Relaxed crystal structures

Ti2S (P-62m), relaxed in r2SCAN:
{"group": "P-62m", "cell": {"a": 6.67, "c": 3.312}, "sites": [["Ti", "3f", 0.2577, 0, 0], ["Ti", "3g", 0.5892, 0, 0.5], ["S", "2c", "1/3", "2/3", 0], ["S", "1b", 0, 0, 0.5]]}

Ti6S (Cmcm), relaxed in r2SCAN:
{"group": "Cmcm", "cell": {"a": 3.273, "b": 10.307, "c": 13.668}, "sites": [["Ti", "4c", 0, 0.606, 0.25], ["Ti", "8f", 0, 0.9036, 0.1441], ["Ti", "8f", 0, 0.1949, 0.0753], ["Ti", "4b", 0, 0.5, 0], ["S", "4c", 0, 0.2905, 0.25]]}

Ti11S2 (C2/m), relaxed in r2SCAN:
{"group": "C2/m", "cell": {"a": 9.914, "b": 3.311, "c": 13.19, "beta": 103.21}, "sites": [["Ti", "2a", 0, 0, 0], ["Ti", "4i", 0.724, 0, 0.0834], ["Ti", "4i", 0.455, 0, 0.1538], ["Ti", "4i", 0.1881, 0, 0.2687], ["Ti", "4i", 0.5267, 0, 0.3899], ["Ti", "4i", 0.8247, 0, 0.4496], ["S", "4i", 0.8858, 0, 0.2705]]}
